Relaxed point defects in BiCuTe2 (P3m1)

Each is one defect in a periodic cell, named by the atoms that it adds and removes. Nearby atoms may have rearranged, and its site needn't be the most stable one. Unless it was free, the lattice is the bulk crystal's, which may come from another functional.

One Bi vacancy (Bi17Cu18Te36), relaxed in r2SCAN+rVV10:
71
Lattice="-13.0898 0 0 6.5449 -11.3361 0 -19.6347 11.3361 14.1234" pbc="T T T"
Bi -0.024 -7.571 0.067
Bi -8.658 -7.671 0.195
Bi -4.481 -7.671 0.195
Bi -6.569 -3.793 0.165
Bi -10.972 -3.663 0.195
Bi -2.167 -3.664 0.196
Bi -8.884 -0.045 0.195
Bi -4.257 -0.045 0.196
Te -6.57 -9.107 1.729
Te -11.172 -1.136 1.729
Te -1.968 -1.136 1.729
Te -2.211 -8.834 1.841
Te 2.162 -8.834 1.842
Te -8.76 -5.058 1.827
Te -4.379 -5.059 1.827
Te -0.025 -5.047 1.842
Te -6.571 -1.263 1.826
Cu -15.336 -1.297 4.245
Cu -10.892 -1.297 4.245
Cu -13.115 2.552 4.245
Cu -13.114 -5.023 4.427
Cu -8.733 -5.042 4.393
Cu -4.405 -5.042 4.393
Cu -6.569 -1.294 4.393
Cu -17.452 2.49 4.427
Cu -8.776 2.49 4.426
Te -10.919 -6.304 5.048
Te -2.22 -6.304 5.048
Te -6.569 1.23 5.048
Te -6.57 -6.315 5.063
Te -13.114 -2.496 5.056
Te -8.754 -2.532 5.063
Te -4.385 -2.531 5.063
Te -15.264 1.227 5.056
Te -10.965 1.227 5.055
Bi -19.658 3.765 7.123
Bi -15.29 -3.777 7.166
Bi -10.937 -3.775 7.166
Bi -6.568 -3.792 7.195
Bi -17.46 -0.017 7.166
Bi -13.113 -0.013 7.202
Bi -8.767 -0.016 7.165
Bi -15.283 3.752 7.166
Bi -10.943 3.752 7.166
Te -19.66 -1.26 8.898
Te -15.295 -1.273 8.921
Te -10.934 -1.272 8.921
Te -21.826 2.513 8.856
Te -17.49 2.513 8.855
Te -13.114 2.503 8.921
Te -24.011 6.277 8.898
Te -19.658 6.269 8.855
Te -15.308 6.277 8.898
Cu -21.854 2.498 11.448
Cu -17.467 2.498 11.448
Cu -19.66 6.297 11.448
Cu -19.661 -1.256 11.503
Cu -24.008 6.273 11.503
Cu -15.313 6.274 11.503
Cu -15.269 -1.258 11.551
Cu -10.962 -1.258 11.551
Cu -13.115 2.471 11.551
Te -23.994 1.262 12.113
Te -19.66 1.27 12.104
Te -15.325 1.26 12.114
Te -26.206 5.018 12.116
Te -21.82 5.011 12.104
Te -17.5 5.011 12.103
Te -28.392 8.805 12.116
Te -24.02 8.804 12.116
Te -19.661 8.77 12.114
